Relaxed structures: F-43m YNiSb(110) on R3c ZnSnO3(11-20)

3 cells of YNiSb(110) on 2 of ZnSnO3(11-20), with [1-1-2] along [2-201]; the film is strained by +4.5% and −3.6% in the plane and +0.4% along its normal. The learned potential PET-MAD placed the film on the substrate, for up to three pairs of terminations. DFT then relaxed up to 6 Å on each side of the interface, with the rest of the substrate held and the rest of the film rigid, and the same atoms of each slab alone.

The interface (30 Ni, 84 O, 30 Sb, 28 Sn, 30 Y and 28 Zn atoms), relaxed in r2SCAN+rVV10:
230
Lattice="0.5841 7.6424 0 -11.1355 0 0 0 0 53.76" pbc="T T F"
O -6.794 4.895 6.928
O -1.227 4.895 6.928
O -10.466 2.051 7.237
O -4.899 2.051 7.237
O -8.507 7.431 7.304
O -2.939 7.431 7.304
Zn -5.72 3.661 7.807
Zn -0.152 3.661 7.807
Zn -11.042 0.101 7.94
Zn -5.474 0.101 7.94
Sn -8.729 1.664 8.129
Sn -3.161 1.664 8.129
Sn -8.217 5.562 8.054
Sn -2.65 5.562 8.054
O -10.167 5.89 8.737
O -4.599 5.89 8.737
O -8.561 3.578 8.753
O -2.993 3.578 8.753
O -6.961 0.985 8.925
O -1.393 0.985 8.925
O -9.741 0.929 9.742
O -4.174 0.929 9.742
O -5.868 3.554 9.857
O -0.301 3.554 9.857
O -7.373 5.887 9.864
O -1.806 5.887 9.864
Sn -5.811 1.674 10.641
Sn -0.243 1.674 10.641
Zn -8.025 3.845 10.649
Zn -2.457 3.845 10.649
Sn -5.466 5.471 10.574
Sn 0.102 5.471 10.574
Zn -7.724 7.621 10.7
Zn -2.156 7.621 10.7
O -5.603 7.376 11.371
O -0.035 7.376 11.371
O -7.679 2.053 11.473
O -2.111 2.053 11.473
O -9.46 4.785 11.666
O -3.892 4.785 11.666
O -6.68 4.784 12.236
O -1.112 4.784 12.236
O -10.468 2.055 12.429
O -4.9 2.055 12.429
O -8.373 7.38 12.521
O -2.805 7.38 12.521
Zn -5.568 0 13.273
Zn -0.001 0 13.273
Sn -8.585 1.663 13.273
Sn -3.017 1.663 13.273
Zn -5.276 3.821 13.273
Zn 0.291 3.821 13.273
Sn -8.293 5.484 13.273
Sn -2.725 5.484 13.273
O -8.665 3.559 14.026
O -3.097 3.559 14.026
O -10.176 5.876 14.117
O -4.608 5.876 14.117
O -6.972 0.963 14.31
O -1.404 0.963 14.31
O -9.756 0.963 14.87
O -4.188 0.963 14.87
O -7.392 5.876 15.063
O -1.824 5.876 15.063
O -5.881 3.559 15.154
O -0.313 3.559 15.154
Zn -8.352 0 15.907
Zn -2.784 0 15.907
Sn -5.801 1.663 15.907
Sn -0.233 1.663 15.907
Zn -8.06 3.821 15.907
Zn -2.492 3.821 15.907
Sn -5.509 5.484 15.907
Sn 0.059 5.484 15.907
O -5.589 7.38 16.659
O -0.021 7.38 16.659
O -7.684 2.055 16.751
O -2.116 2.055 16.751
O -9.464 4.784 16.944
O -3.896 4.784 16.944
O -6.68 4.784 17.504
O -1.112 4.784 17.504
O -10.468 2.055 17.697
O -4.9 2.055 17.697
O -8.373 7.38 17.788
O -2.805 7.38 17.788
Zn -5.568 0 18.541
Zn -0.001 0 18.541
Sn -8.585 1.663 18.541
Sn -3.017 1.663 18.541
Zn -5.276 3.821 18.541
Zn 0.291 3.821 18.541
Sn -8.293 5.484 18.541
Sn -2.725 5.484 18.541
O -8.665 3.559 19.293
O -3.097 3.559 19.293
O -10.176 5.876 19.385
O -4.608 5.876 19.385
O -1.426 0.927 19.564
O -6.986 0.958 19.623
O -9.788 0.961 20.082
O -4.182 0.974 20.155
O -7.341 5.806 20.307
O -0.315 3.568 20.41
O -1.844 5.822 20.383
O -5.836 3.55 20.457
Zn -7.708 7.618 20.957
Sn -0.267 1.664 21.101
Sn -5.779 1.675 21.232
Zn -8.001 3.789 21.172
Zn -2.558 3.871 21.182
Sn -5.449 5.508 21.209
Sn 0.09 5.457 21.187
Zn -2.24 7.608 21.179
O -0.158 7.367 21.924
O -2.107 2.135 21.998
O -5.486 7.404 21.966
O -7.639 2.082 22.153
O -9.449 4.66 22.254
O -3.831 4.896 22.325
O -8.502 7.256 22.641
O -6.606 4.811 22.797
O -10.47 1.929 22.863
O -0.897 4.823 22.935
O -4.919 2.117 23.091
O -2.826 7.52 23.115
Zn -0.239 0.152 23.725
Sn -8.653 1.275 23.743
Zn -10.656 3.688 23.724
Sn -8.249 5.592 23.742
Sn -2.917 1.738 23.82
Zn -5.475 0.258 23.87
Zn -5.175 3.944 23.871
Sn -2.51 5.597 23.945
O -3.024 3.589 24.501
O -7.252 0.143 24.645
O -1.225 1.448 24.892
O -9.945 0.073 25.047
O -9.412 2.768 25.054
O -5.079 5.002 25.528
Ni -9.45 5.987 26.019
Y -6.437 6.46 26.379
Y -10.755 1.415 26.488
Sb -4.966 1.283 26.618
Y -3.306 3.934 26.622
Sb -1.054 6.327 26.648
Ni -2.378 1.168 26.748
Ni -6.01 3.659 26.807
Sb -8.475 3.844 26.767
Sb -8.886 0.01 28.84
Sb -1.333 2.533 28.833
Ni -9.624 2.578 28.802
Y -10.382 5.143 28.79
Y -6.861 2.466 28.939
Ni -1.998 5.069 28.866
Ni -5.553 7.564 28.873
Y -2.784 7.624 28.91
Sb -4.896 5.055 28.955
Sb -5.098 1.247 31.144
Y -10.676 1.303 31.079
Ni -2.311 1.252 31.129
Sb -8.641 3.818 31.098
Y -3.048 3.833 31.109
Sb -0.99 6.347 31.105
Ni -9.37 6.353 31.096
Y -6.602 6.391 31.127
Ni -5.833 3.797 31.151
Y -3.36 0.012 33.348
Ni -9.647 2.527 33.349
Sb -1.303 2.525 33.347
Y -6.877 2.559 33.348
Y -10.394 5.107 33.348
Sb -4.82 5.072 33.347
Ni -2.029 5.074 33.349
Sb -8.337 7.62 33.347
Ni -5.546 7.622 33.349
Y -10.686 1.285 35.587
Sb -5.112 1.251 35.587
Ni -2.321 1.253 35.588
Sb -8.629 3.798 35.587
Ni -5.838 3.801 35.588
Y -3.068 3.833 35.587
Ni -9.355 6.348 35.588
Sb -1.011 6.346 35.587
Y -6.585 6.38 35.587
Y -3.36 0.012 37.827
Ni -9.647 2.527 37.828
Sb -1.303 2.525 37.826
Y -6.877 2.559 37.827
Y -10.394 5.107 37.827
Sb -4.82 5.072 37.826
Ni -2.029 5.074 37.828
Sb -8.337 7.62 37.826
Ni -5.546 7.622 37.828
Y -10.686 1.285 40.066
Sb -5.112 1.251 40.066
Ni -2.321 1.253 40.067
Sb -8.629 3.798 40.066
Ni -5.838 3.801 40.067
Y -3.068 3.833 40.066
Ni -9.355 6.348 40.067
Sb -1.011 6.346 40.066
Y -6.585 6.38 40.066
Y -3.36 0.012 42.305
Ni -9.647 2.527 42.306
Sb -1.303 2.525 42.305
Y -6.877 2.559 42.305
Y -10.394 5.107 42.305
Sb -4.82 5.072 42.305
Ni -2.029 5.074 42.306
Sb -8.337 7.62 42.305
Ni -5.546 7.622 42.306
Y -10.694 1.275 44.541
Y -3.076 3.823 44.541
Y -6.593 6.37 44.541
Ni -2.336 1.233 44.556
Sb -5.101 1.265 44.561
Sb -8.618 3.813 44.561
Ni -5.853 3.78 44.556
Ni -9.37 6.328 44.556
Sb -1 6.36 44.561
Ni -9.671 2.511 46.575
Ni -2.053 5.059 46.575
Ni -5.57 7.606 46.575
Y -3.332 0.054 46.802
Y -6.849 2.602 46.802
Y -10.366 5.149 46.802
Sb -8.842 0.038 46.864
Sb -1.224 2.585 46.864
Sb -4.741 5.133 46.864

The strained slab of F-43m YNiSb(110) alone (30 Ni, 30 Sb and 30 Y atoms), relaxed in r2SCAN+rVV10:
90
Lattice="0.5841 7.6424 0 -11.1355 0 0 0 0 33.6" pbc="T T F"
Y -10.659 1.298 6.719
Sb -5.039 1.298 6.659
Sb -8.556 3.846 6.659
Y -3.04 3.845 6.719
Y -6.558 6.393 6.719
Sb -0.938 6.394 6.659
Ni -2.315 1.244 6.969
Ni -5.832 3.791 6.969
Ni -9.349 6.339 6.969
Ni -9.705 2.473 8.95
Sb -1.287 2.541 8.94
Ni -2.087 5.02 8.95
Sb -4.804 5.088 8.94
Sb -8.321 7.636 8.94
Ni -5.604 7.568 8.95
Y -6.891 2.545 8.964
Y -10.408 5.093 8.963
Y -2.79 7.64 8.964
Sb -5.121 1.248 11.203
Y -10.689 1.274 11.193
Ni -2.311 1.252 11.215
Sb -8.638 3.795 11.203
Ni -5.828 3.799 11.215
Y -3.07 3.822 11.193
Ni -9.345 6.347 11.215
Sb -1.019 6.343 11.203
Y -6.587 6.369 11.193
Y -3.363 0.011 13.434
Ni -9.65 2.526 13.435
Sb -1.306 2.524 13.434
Y -6.88 2.558 13.434
Y -10.397 5.106 13.434
Sb -4.824 5.071 13.434
Ni -2.032 5.074 13.435
Sb -8.341 7.619 13.434
Ni -5.549 7.621 13.435
Y -10.689 1.285 15.674
Sb -5.115 1.25 15.673
Ni -2.324 1.252 15.675
Sb -8.633 3.798 15.673
Ni -5.841 3.8 15.675
Y -3.071 3.832 15.674
Ni -9.358 6.347 15.675
Sb -1.014 6.345 15.673
Y -6.588 6.38 15.674
Y -3.363 0.011 17.913
Ni -9.65 2.526 17.914
Sb -1.306 2.524 17.913
Y -6.88 2.558 17.913
Y -10.397 5.106 17.913
Sb -4.824 5.071 17.913
Ni -2.032 5.074 17.914
Sb -8.341 7.619 17.913
Ni -5.549 7.621 17.914
Y -10.689 1.285 20.153
Sb -5.115 1.25 20.152
Ni -2.324 1.252 20.154
Sb -8.633 3.798 20.152
Ni -5.841 3.8 20.154
Y -3.071 3.832 20.153
Ni -9.358 6.347 20.154
Sb -1.014 6.345 20.152
Y -6.588 6.38 20.153
Y -3.363 0.011 22.392
Ni -9.65 2.526 22.393
Sb -1.306 2.524 22.392
Y -6.88 2.558 22.392
Y -10.397 5.106 22.392
Sb -4.824 5.071 22.392
Ni -2.032 5.074 22.393
Sb -8.341 7.619 22.392
Ni -5.549 7.621 22.393
Ni -2.34 1.232 24.642
Y -10.697 1.275 24.627
Sb -5.105 1.265 24.648
Sb -8.622 3.812 24.648
Ni -5.857 3.779 24.642
Y -3.079 3.822 24.627
Ni -9.374 6.327 24.642
Y -6.596 6.37 24.627
Sb -1.003 6.36 24.648
Ni -9.675 2.511 26.661
Ni -2.056 5.058 26.661
Ni -5.573 7.606 26.661
Y -3.335 0.054 26.889
Y -6.853 2.601 26.889
Y -10.37 5.149 26.889
Sb -8.846 0.037 26.951
Sb -1.227 2.584 26.951
Sb -4.745 5.132 26.951
